Relaxed structures from a DFT study of interstitial H near the interface of amorphous HfO2 on amorphous In3GaZn2O8

They can include metastable forms and reference structures, such as a clean host or a free molecule. Learned potentials proposed many of the starting structures, and made any amorphous part.

A periodic cell (Ga10HHf40In30O160Zn20, charge +1), relaxed in HSE06:
261
Lattice="11 0 0 0 11 0 0 0 26.6804" pbc="T T T"
In 1.633 9.237 0.238
O 4.268 5.732 0.325
O 4.988 0.021 0.535
O 3.392 8.264 0.689
Ga 0.772 4.058 0.756
In 9.585 1.786 0.935
O 10.459 5.377 0.909
Zn 5.033 1.879 1.122
O 0.348 7.768 1.092
O 6.973 5.282 1.445
O 8.804 7.337 1.544
Zn 6.854 7.368 1.462
O 7.411 9.673 1.48
In 9.566 9.381 1.779
O 0.538 2.56 1.892
In 4.787 9.488 1.939
O 0.641 10.2 1.879
In 1.845 0.928 1.958
O 1.88 5.035 1.982
In 3.606 6.496 2.104
In 8.853 5.26 2.348
Zn 7.173 0.386 2.359
O 3.512 2.137 2.433
Ga 0.679 6.446 2.385
O 9.195 0.404 2.479
O 6.403 2.268 2.53
Zn 5.905 4.118 2.504
O 9.134 3.202 2.77
O 5.313 7.607 2.768
O 3.057 10.391 2.914
O 2.063 7.346 3.247
Zn 2.979 3.797 3.286
O 4.552 5.023 3.465
O 5.712 10.668 3.549
O 10.444 5.974 3.647
In 1.477 9.233 3.69
Zn 4.165 0.819 3.839
O 10.21 9.09 3.875
Zn 7.745 2.439 3.978
In 10.963 3.342 3.993
O 7.851 5.618 4.24
O 0.628 1.266 4.288
In 9.901 0.11 4.516
In 5.714 6.576 4.674
In 9.187 7.383 4.673
O 1.806 3.96 4.777
O 7.963 0.665 4.938
O 7.23 8.091 4.863
In 6.583 9.927 5.33
O 3.431 1.308 5.499
O 9.773 3.67 5.639
O 7.042 3.091 5.689
O 3.78 6.897 5.675
O 1.802 9.285 5.738
Ga 8.063 4.653 5.856
In 1.491 1.117 6.242
In 2.571 5.241 6.222
O 4.695 9.702 6.328
O 6.29 5.514 6.36
O 10.614 0.021 6.521
O 9.867 7.908 6.549
Ga 3.306 8.461 6.513
Ga 4.22 0.402 6.908
Zn 5.485 3.593 6.88
In 7.597 1.419 6.953
Zn 0.277 9.16 6.972
O 7.399 10.355 7.208
O 5.535 1.564 7.397
O 3.811 4.251 7.502
O 8.794 5.296 7.456
O 1 5.495 7.494
In 10.554 3.956 7.657
O 2.704 0.285 7.916
O 0.827 2.234 7.92
Ga 9.144 7.024 7.947
O 9.055 2.298 8.071
Zn 6.369 6.046 8.178
O 2.804 8.102 8.253
In 10.288 0.57 8.562
O 6.325 4.079 8.814
O 7.537 7.541 8.752
O 0.459 9.757 8.86
Zn 1.471 6.711 8.979
In 7.017 9.644 9.09
Zn 2.138 1.915 9.342
O 10.407 7.01 9.294
Zn 5.406 1.307 9.404
In 4.301 4.464 9.542
In 2.599 9.777 9.524
O 4.989 10.377 9.591
O 7.271 1.254 9.73
O 9.024 10.032 9.739
In 8.01 3.352 9.751
O 10.029 4.226 9.791
O 5.275 6.411 9.845
O 3.982 2.453 9.891
O 2.668 5.662 10.262
Ga 10.498 8.792 10.259
O 10.418 1.187 10.517
O 2.322 0.438 10.747
O 1.326 8.041 10.711
Ga 9.806 5.895 10.781
In 7.014 7.046 10.994
In 3.796 7.187 11.133
In 8.509 0.572 11.237
O 1.66 2.959 11.199
O 8.016 5.26 11.175
O 6.629 9.058 11.155
O 9.169 7.655 11.335
Ga 5.154 10.119 11.544
In 10.617 3.023 11.555
O 3.557 9.139 11.593
Zn 0.751 0.379 11.825
O 8.524 2.693 11.773
In 3.571 1.911 11.919
O 4.06 4.062 12.119
In 2.049 4.784 12.107
O 10.811 9.687 12.096
O 5.433 0.867 12.238
O 10.89 5.229 12.172
O 5.42 6.758 12.568
In 1.358 8.344 12.783
Zn 8.076 4.204 12.907
O 8.058 10.682 13.01
In 9.138 8.792 13.085
O 10.882 1.532 13.156
O 2.616 6.608 13.195
Ga 5.003 5.093 13.264
O 2.684 1.02 13.601
O 5.232 9.847 13.699
O 6.427 4.118 13.822
O 10.733 7.509 13.864
O 1.286 3.971 13.975
Zn 5.895 8.045 14.028
O 7.756 7.751 14.123
Hf 6.396 0.404 14.194
O 9.226 4.614 14.419
Hf 0.005 5.602 14.364
Zn 3.421 10.373 14.357
Zn 9.852 0.758 14.683
Hf 1.247 2.065 14.669
O 2.259 8.783 14.695
O 4.353 5.308 15.009
O 5.263 1.94 15.107
Hf 3.192 6.994 15.332
O 8.133 0.474 15.352
O 0.577 10.995 15.393
Zn 8.301 6.709 15.577
O 10.496 2.456 15.659
O 4.925 8.002 15.738
Hf 5.859 3.915 15.78
O 1.522 5.967 15.831
O 2.52 2.365 16.238
O 5.934 10.768 16.215
O 10.031 5.96 16.253
O 7.525 2.827 16.381
Hf 9.303 3.868 16.426
O 6.969 5.469 16.417
O 3.23 10.67 16.358
Hf 1.418 9.739 16.631
Hf 4.389 1.236 16.825
O 7.672 7.96 17.085
Hf 7.856 0.923 17.271
O 2.57 7.839 17.328
Hf 5.876 8.962 17.287
O 4.67 3.448 17.373
O 10.866 8.287 17.353
O 0.206 4.143 17.581
Hf 0.636 6.373 17.641
O 9.581 10.692 17.588
Hf 2.103 3.335 17.909
O 9.308 2.084 18.214
O 8.693 4.669 18.209
O 5.99 1.303 18.288
Hf 9.119 8.823 18.29
Hf 7.122 6.015 18.381
O 5.34 7.344 18.442
O 7.336 10.097 18.526
O 1.433 10.64 18.462
O 3.425 1.871 18.688
O 2.209 5.234 18.711
O 4.713 9.82 18.833
Hf 10.624 0.584 19.136
O 0.958 2.152 19.051
Hf 3.516 8.069 19.225
Hf 5.251 2.978 19.442
Hf 10.11 3.675 19.423
O 6.132 4.728 19.417
O 10.688 5.863 19.522
O 8.393 7.216 19.504
O 1.451 7.757 19.793
O 10.061 9.573 19.934
Hf 2.648 0.567 20.088
Hf 6.182 10.966 20.113
O 6.825 2.185 20.519
Hf 1.519 5.793 20.641
O 3.666 6.622 20.611
H 8.855 10.404 20.638
O 9.948 1.902 20.656
O 8.735 4.436 20.731
O 4.573 1.039 20.759
O 3.008 9.593 20.764
O 0.782 0.117 20.956
O 0.542 3.986 21.009
O 4.327 3.693 21.128
O 8.041 10.771 21.061
Hf 9.283 6.312 21.168
Hf 0.687 9.06 21.266
O 2.342 1.918 21.642
O 5.883 9.663 21.739
O 0.081 6.968 21.899
Hf 0.391 2.112 22.046
Hf 7.461 3.427 21.959
O 7.98 7.565 22.121
Hf 4.388 5.517 22.204
O 6.399 5.14 22.41
O 2.272 5.676 22.51
Hf 4.109 2.187 22.683
Hf 3.998 9.201 22.665
O 10.033 9.37 22.717
Hf 7.842 9.467 22.671
O 1.958 8.596 22.835
O 8.85 5.339 23.055
O 4.004 0.117 23.178
O 6.145 2.31 23.212
O 4.804 7.346 23.218
O 8.794 2.608 23.269
O 4.014 4.083 23.616
O 0.552 0.644 23.672
O 0.36 3.212 23.782
Hf 7.234 6.511 23.822
Hf 1.331 6.885 23.828
O 8.464 10.863 24.19
O 7.153 8.548 24.351
O 3.167 1.918 24.613
Hf 9.667 4.205 24.555
Hf 10.387 10.212 24.582
Hf 7.464 1.686 24.678
O 3.795 9.204 24.819
O 6.054 0.178 24.93
O 10.918 5.895 24.895
O 5.729 5.798 25.033
O 2.79 6.317 25.029
Hf 1.083 1.877 25.25
O 0.519 8.505 25.196
Hf 4.051 0.157 25.291
O 7.978 3.49 25.478
O 8.41 6.158 25.469
Hf 3.779 4.295 25.594
Hf 4.468 7.373 25.613
O 10.744 0.536 26.113
Hf 7.224 9.886 26.106
O 10.532 3.095 26.192
O 9.222 9.122 26.171
O 2.072 3.515 26.263
Zn 6.694 4.637 26.337
Hf 9.983 7.099 26.34
O 5.216 3.149 26.374
O 2.296 0.289 26.488
O 7.895 0.941 26.605
O 5.952 8.319 26.658

A periodic cell (Ga10HHf40In30O160Zn20, net moment 1 μB), relaxed in HSE06:
261
Lattice="11 0 0 0 11 0 0 0 26.6804" pbc="T T T"
O 4.381 5.762 0.346
In 1.729 9.225 0.27
O 5.072 0.009 0.525
Ga 0.847 4.062 0.749
O 3.489 8.269 0.72
O 10.524 5.383 0.943
In 9.652 1.817 0.955
Zn 5.093 1.866 1.109
O 0.419 7.776 1.13
O 7.051 5.292 1.437
Zn 6.914 7.374 1.431
O 7.443 9.678 1.488
O 8.867 7.35 1.582
In 9.621 9.395 1.8
In 1.918 0.931 1.916
O 0.615 2.576 1.912
O 0.708 10.207 1.898
O 1.956 5.054 1.964
In 4.866 9.507 1.96
In 3.669 6.516 2.11
Zn 7.229 0.406 2.342
O 3.575 2.14 2.432
Zn 5.941 4.125 2.445
In 8.911 5.265 2.368
Ga 0.742 6.443 2.409
O 9.249 0.412 2.488
O 6.459 2.279 2.521
O 9.187 3.204 2.78
O 5.388 7.617 2.765
O 3.118 10.396 2.917
Zn 3.032 3.806 3.269
O 2.126 7.35 3.271
O 4.612 5.029 3.452
O 5.763 10.696 3.561
O 10.502 5.976 3.671
In 1.53 9.244 3.693
Zn 4.201 0.832 3.853
O 10.254 9.099 3.891
Zn 7.779 2.447 3.98
In 0.008 3.342 4.01
O 7.898 5.629 4.249
O 0.651 1.28 4.325
In 9.933 0.116 4.531
In 5.758 6.579 4.668
In 9.227 7.391 4.673
O 1.854 3.987 4.753
O 7.997 0.676 4.944
O 7.268 8.096 4.883
In 6.614 9.932 5.336
O 3.453 1.302 5.512
O 9.797 3.672 5.644
O 7.061 3.097 5.687
O 3.817 6.904 5.683
O 1.826 9.292 5.745
Ga 8.087 4.655 5.859
In 2.589 5.257 6.216
In 1.511 1.103 6.264
O 4.721 9.702 6.337
O 6.31 5.513 6.356
O 10.627 0.013 6.54
Ga 3.329 8.464 6.522
O 9.885 7.909 6.557
Ga 4.241 0.399 6.924
Zn 5.498 3.597 6.879
In 7.607 1.426 6.953
Zn 0.297 9.156 6.981
O 7.419 10.364 7.212
O 5.549 1.573 7.403
O 3.821 4.259 7.494
O 8.804 5.297 7.459
O 1.007 5.493 7.481
In 10.559 3.957 7.669
O 2.716 0.275 7.918
O 0.83 2.234 7.924
Ga 9.134 7.031 7.944
O 9.059 2.302 8.074
Zn 6.352 6.051 8.175
O 2.795 8.102 8.254
In 10.279 0.567 8.575
O 7.524 7.546 8.741
O 6.318 4.081 8.815
O 0.456 9.754 8.871
Zn 1.451 6.707 8.972
In 7.015 9.65 9.092
O 10.398 7.006 9.289
Zn 5.409 1.327 9.42
Zn 2.11 1.927 9.363
In 4.287 4.465 9.54
In 2.59 9.782 9.531
O 5.006 10.394 9.575
O 7.275 1.259 9.739
O 9.016 10.037 9.739
In 8.003 3.353 9.755
O 10.014 4.227 9.795
O 5.246 6.418 9.824
O 3.965 2.456 9.888
O 2.637 5.645 10.248
Ga 10.481 8.79 10.26
O 10.401 1.194 10.524
O 2.291 0.444 10.744
O 1.307 8.023 10.719
Ga 9.778 5.896 10.78
In 6.976 7.041 10.999
In 3.742 7.184 11.111
O 1.626 2.962 11.189
O 7.986 5.261 11.169
O 6.621 9.059 11.158
In 8.504 0.576 11.259
O 9.145 7.655 11.314
O 3.551 9.147 11.53
Ga 5.144 10.127 11.536
In 10.588 3.025 11.585
Zn 0.732 0.378 11.85
O 8.493 2.702 11.783
In 3.536 1.92 11.921
O 4.017 4.062 12.117
In 2.006 4.782 12.11
O 10.773 9.682 12.083
O 5.402 0.89 12.217
O 10.846 5.227 12.175
O 5.353 6.75 12.534
In 1.286 8.318 12.788
Zn 8.026 4.21 12.914
O 8.031 10.683 13.027
In 9.085 8.786 13.072
O 10.811 1.518 13.161
O 2.548 6.589 13.186
Ga 4.945 5.099 13.272
O 2.607 1.014 13.567
O 5.183 9.864 13.656
O 6.375 4.13 13.821
O 10.663 7.495 13.866
O 1.213 3.941 13.958
O 7.691 7.68 14.029
Zn 5.842 8.056 13.966
Hf 6.329 0.442 14.195
Zn 3.355 10.367 14.323
O 9.162 4.624 14.436
Hf 10.952 5.589 14.383
Zn 9.776 0.752 14.71
Hf 1.18 2.041 14.684
O 2.203 8.776 14.651
O 4.285 5.311 15.007
O 5.193 1.961 15.102
Hf 3.098 6.999 15.339
O 8.04 0.531 15.363
O 0.481 10.968 15.387
Zn 8.241 6.666 15.518
O 10.44 2.465 15.669
O 4.849 7.995 15.651
Hf 5.788 3.928 15.789
O 1.459 5.919 15.836
O 2.451 2.382 16.233
O 5.834 10.789 16.157
O 9.986 5.972 16.262
O 3.115 10.719 16.282
O 7.461 2.864 16.407
O 6.896 5.492 16.417
Hf 9.259 3.885 16.462
Hf 1.361 9.749 16.665
Hf 4.313 1.232 16.84
O 7.587 8.003 16.949
Hf 5.744 8.969 17.176
Hf 7.759 0.973 17.297
O 2.463 7.835 17.274
O 4.614 3.432 17.356
O 10.791 8.319 17.372
O 0.145 4.153 17.612
O 9.457 10.748 17.602
Hf 0.641 6.434 17.668
Hf 2.033 3.342 17.914
O 9.239 2.143 18.224
O 8.635 4.707 18.224
Hf 8.965 8.844 18.165
O 5.92 1.301 18.301
Hf 7.069 6.051 18.372
O 5.312 7.42 18.431
O 4.458 9.916 18.535
O 7.182 10.063 18.469
O 1.263 10.69 18.457
O 3.349 1.889 18.683
O 2.195 5.206 18.721
O 0.898 2.163 19.113
Hf 10.477 0.646 19.173
O 5.982 4.825 19.349
Hf 5.232 3.007 19.447
O 8.387 7.277 19.416
Hf 3.619 8.152 19.418
Hf 10.054 3.745 19.457
O 10.721 5.893 19.542
O 1.508 7.727 19.806
O 9.751 9.709 19.925
Hf 5.893 10.702 20.025
Hf 2.485 0.653 20.083
O 6.838 2.45 20.481
H 9.717 8.833 20.492
O 4.519 1.036 20.716
O 9.825 1.99 20.689
O 8.722 4.589 20.735
Hf 1.566 5.765 20.673
O 3.652 6.565 20.677
O 2.731 9.711 20.77
O 5.08 9.022 20.893
O 0.601 0.159 20.964
O 0.524 3.983 21.041
O 4.292 3.682 21.154
Hf 9.363 6.455 21.156
Hf 0.736 9.024 21.303
O 7.261 10.638 21.435
O 2.301 1.885 21.717
Hf 7.529 3.488 21.961
O 0.195 6.885 22.013
Hf 0.32 2.134 22.071
O 7.984 7.612 22.093
Hf 4.428 5.477 22.245
O 6.442 5.176 22.416
Hf 4.171 2.134 22.649
O 2.326 5.608 22.567
Hf 3.942 9.129 22.601
Hf 8.188 9.52 22.687
O 10.223 9.391 22.805
O 1.998 8.55 22.856
O 4.238 0.021 23.12
O 8.912 5.407 23.098
O 6.222 2.342 23.226
O 8.923 2.622 23.26
O 4.837 7.362 23.277
O 0.599 0.664 23.716
O 4.087 4.023 23.652
O 0.446 3.238 23.809
Hf 7.291 6.568 23.808
Hf 1.379 6.826 23.851
O 8.634 10.914 24.248
O 7.302 8.637 24.294
O 3.217 1.802 24.55
Hf 9.74 4.217 24.542
Hf 7.552 1.704 24.654
Hf 10.52 10.244 24.706
O 3.785 9.19 24.849
O 6.157 0.196 24.942
O 5.788 5.799 25.017
O 10.98 5.884 24.962
O 2.86 6.279 25.068
Hf 1.186 1.898 25.247
O 0.601 8.495 25.244
Hf 4.149 0.108 25.264
O 8.053 3.509 25.459
O 8.441 6.242 25.502
Hf 3.876 4.333 25.615
Hf 4.526 7.385 25.603
Hf 7.31 9.907 26.099
O 10.872 0.57 26.194
O 10.611 3.121 26.206
O 9.315 9.154 26.232
O 2.184 3.498 26.279
Zn 6.787 4.674 26.315
O 5.293 3.176 26.41
Hf 10.043 7.102 26.38
O 2.401 0.274 26.505
O 7.976 0.97 26.618
O 6.062 8.308 26.584

A periodic cell (Ga10HHf40In30O160Zn20, charge -1), relaxed in HSE06:
261
Lattice="11 0 0 0 11 0 0 0 26.6804" pbc="T T T"
O 4.378 5.803 0.324
In 1.724 9.248 0.256
O 5.04 0.043 0.529
O 3.479 8.296 0.723
Ga 0.836 4.074 0.755
In 9.644 1.821 0.945
O 10.523 5.401 0.938
Zn 5.057 1.891 1.102
O 0.417 7.794 1.13
O 7.049 5.32 1.414
Zn 6.908 7.401 1.401
O 7.433 9.681 1.463
O 8.862 7.364 1.579
In 9.612 9.406 1.786
In 1.911 0.947 1.918
O 0.607 2.592 1.923
In 4.861 9.524 1.945
O 0.699 10.223 1.896
O 1.954 5.071 1.961
In 3.666 6.541 2.092
Zn 7.212 0.429 2.276
O 3.56 2.158 2.443
Zn 5.922 4.14 2.38
In 8.901 5.279 2.356
Ga 0.738 6.458 2.403
O 9.234 0.421 2.481
O 6.446 2.294 2.507
O 9.174 3.218 2.779
O 5.388 7.635 2.755
O 3.113 10.413 2.919
Zn 3.028 3.832 3.268
O 2.122 7.361 3.27
O 4.615 5.043 3.425
O 5.767 10.715 3.542
O 10.498 5.983 3.664
In 1.523 9.256 3.68
Zn 4.202 0.844 3.849
O 10.246 9.11 3.884
Zn 7.755 2.45 3.967
In 0.002 3.354 4.006
O 7.898 5.638 4.246
O 0.644 1.29 4.326
In 9.925 0.126 4.522
In 5.76 6.58 4.652
In 9.222 7.4 4.663
O 1.85 4.003 4.755
O 7.994 0.687 4.946
O 7.264 8.104 4.875
In 6.613 9.945 5.315
O 3.453 1.31 5.511
O 9.802 3.685 5.645
O 7.062 3.102 5.688
O 3.817 6.907 5.67
O 1.821 9.301 5.732
Ga 8.088 4.66 5.855
In 2.591 5.264 6.223
In 1.51 1.097 6.261
O 6.309 5.521 6.35
O 4.718 9.708 6.316
O 10.623 0.012 6.534
Ga 3.327 8.47 6.503
O 9.886 7.904 6.551
Ga 4.241 0.401 6.921
Zn 5.502 3.6 6.879
In 7.607 1.426 6.955
Zn 0.298 9.155 6.976
O 7.41 10.362 7.203
O 5.549 1.575 7.402
O 3.829 4.267 7.496
O 8.801 5.296 7.46
O 1.01 5.496 7.488
In 10.564 3.957 7.67
O 2.716 0.267 7.912
O 0.836 2.232 7.921
Ga 9.135 7.03 7.941
O 9.065 2.3 8.069
Zn 6.351 6.048 8.173
O 2.791 8.102 8.23
In 10.284 0.564 8.573
O 7.524 7.546 8.734
O 6.325 4.078 8.812
O 0.459 9.751 8.863
Zn 1.462 6.71 8.983
In 7.015 9.65 9.087
O 10.392 7.005 9.29
Zn 5.414 1.317 9.424
Zn 2.112 1.916 9.365
In 4.293 4.457 9.548
In 2.6 9.765 9.529
O 5.006 10.387 9.568
O 7.283 1.25 9.727
O 9.02 10.031 9.732
In 8.011 3.351 9.754
O 10.023 4.221 9.792
O 5.257 6.407 9.835
O 3.97 2.447 9.885
O 2.648 5.644 10.247
Ga 10.485 8.789 10.26
O 10.41 1.189 10.522
O 2.298 0.432 10.738
O 1.304 8.023 10.703
Ga 9.787 5.89 10.782
In 6.992 7.038 10.992
O 6.622 9.053 11.147
O 1.635 2.95 11.186
O 7.998 5.253 11.17
In 3.769 7.155 11.158
In 8.511 0.573 11.256
O 9.145 7.649 11.327
O 3.559 9.129 11.514
Ga 5.147 10.114 11.542
In 10.596 3.017 11.596
O 8.499 2.696 11.77
Zn 0.747 0.373 11.857
In 3.547 1.909 11.924
O 4.035 4.06 12.105
In 2.018 4.769 12.109
O 10.784 9.675 12.078
O 5.406 0.874 12.21
O 10.863 5.22 12.165
O 5.411 6.739 12.556
In 1.307 8.308 12.777
Zn 8.038 4.198 12.924
O 8.034 10.676 13.014
O 2.602 6.585 13.139
In 9.108 8.787 13.088
O 10.813 1.505 13.159
Ga 4.963 5.086 13.28
O 2.603 0.994 13.556
O 5.187 9.848 13.662
O 6.377 4.079 13.803
O 10.689 7.482 13.851
O 1.224 3.926 13.952
Zn 5.871 8.045 14.002
O 7.731 7.749 14.132
Hf 6.342 0.416 14.213
Zn 3.358 10.364 14.348
O 9.211 4.559 14.418
Hf 10.961 5.575 14.387
O 2.236 8.757 14.622
Zn 9.791 0.725 14.728
Hf 1.183 2.027 14.691
O 4.305 5.307 15.006
O 5.197 1.92 15.097
O 8.054 0.494 15.363
Hf 3.127 7.011 15.351
O 0.487 10.931 15.382
O 10.45 2.427 15.676
Zn 8.303 6.795 15.656
O 4.89 7.986 15.688
Hf 5.82 3.904 15.786
O 1.48 5.924 15.816
O 2.461 2.366 16.222
O 10.007 5.968 16.248
O 5.868 10.761 16.187
O 3.097 10.709 16.301
O 7.47 2.823 16.39
Hf 9.252 3.863 16.448
O 6.931 5.48 16.375
Hf 1.341 9.742 16.711
Hf 4.327 1.206 16.854
O 7.67 7.997 17.125
O 2.45 7.845 17.24
Hf 5.827 8.936 17.227
Hf 7.771 0.905 17.311
O 4.644 3.392 17.34
O 10.782 8.302 17.505
O 0.147 4.127 17.573
O 9.437 10.689 17.639
Hf 0.66 6.429 17.67
Hf 2.022 3.327 17.905
O 9.223 2.127 18.215
O 8.636 4.695 18.205
O 5.927 1.275 18.322
Hf 7.045 6.023 18.357
O 5.288 7.384 18.42
Hf 9.056 8.829 18.54
O 4.485 9.895 18.526
O 1.234 10.691 18.48
O 7.198 10.046 18.577
O 3.348 1.874 18.671
O 2.204 5.181 18.709
O 0.907 2.192 19.145
Hf 10.432 0.652 19.197
O 5.957 4.795 19.329
Hf 10.064 3.735 19.441
Hf 3.618 8.152 19.422
Hf 5.222 2.986 19.451
O 10.726 5.83 19.504
O 8.224 7.186 19.529
O 1.542 7.685 19.753
Hf 5.858 10.703 20.044
Hf 2.46 0.683 20.104
O 9.718 9.964 20.117
H 10.255 7.954 20.22
O 6.823 2.451 20.505
O 4.494 1.058 20.728
O 9.807 2.028 20.7
O 8.725 4.566 20.724
Hf 1.571 5.769 20.666
O 3.66 6.545 20.663
O 2.666 9.719 20.718
O 5.016 9.019 20.901
O 0.625 0.231 21
O 0.516 3.998 21.059
Hf 9.359 6.427 21.117
Hf 0.566 9.062 21.146
O 4.3 3.696 21.165
O 7.154 10.667 21.514
O 2.305 1.938 21.741
Hf 7.526 3.504 21.964
O 0.185 6.858 21.994
Hf 0.312 2.163 22.065
O 8.051 7.63 22.107
Hf 4.425 5.501 22.243
O 6.444 5.216 22.401
O 2.328 5.627 22.565
Hf 3.84 9.159 22.584
Hf 4.16 2.16 22.653
Hf 8.199 9.545 22.653
O 1.906 8.591 22.794
O 10.227 9.368 22.8
O 4.188 0.043 23.123
O 8.899 5.384 23.093
O 6.218 2.371 23.249
O 8.919 2.626 23.268
O 4.749 7.405 23.277
O 0.606 0.677 23.725
O 4.084 4.047 23.66
O 0.438 3.251 23.827
Hf 7.32 6.586 23.796
Hf 1.36 6.872 23.803
O 8.638 10.92 24.239
O 7.316 8.652 24.272
Hf 9.738 4.227 24.544
Hf 7.552 1.713 24.645
O 3.22 1.835 24.576
Hf 10.531 10.248 24.676
O 6.145 0.203 24.939
O 10.969 5.912 24.936
O 3.707 9.217 24.855
O 5.788 5.846 24.986
O 2.829 6.299 25.068
O 0.599 8.508 25.248
Hf 4.134 0.125 25.258
Hf 1.177 1.907 25.253
O 8.047 3.515 25.467
O 8.444 6.254 25.5
Hf 3.841 4.366 25.61
Hf 4.499 7.411 25.563
Hf 7.316 9.906 26.064
O 10.855 0.575 26.189
O 10.602 3.13 26.219
O 9.317 9.16 26.222
O 2.17 3.513 26.289
Zn 6.774 4.707 26.283
Hf 10.056 7.118 26.365
O 2.384 0.302 26.51
O 5.268 3.242 26.451
O 7.962 0.973 26.619
O 6.04 8.338 26.555
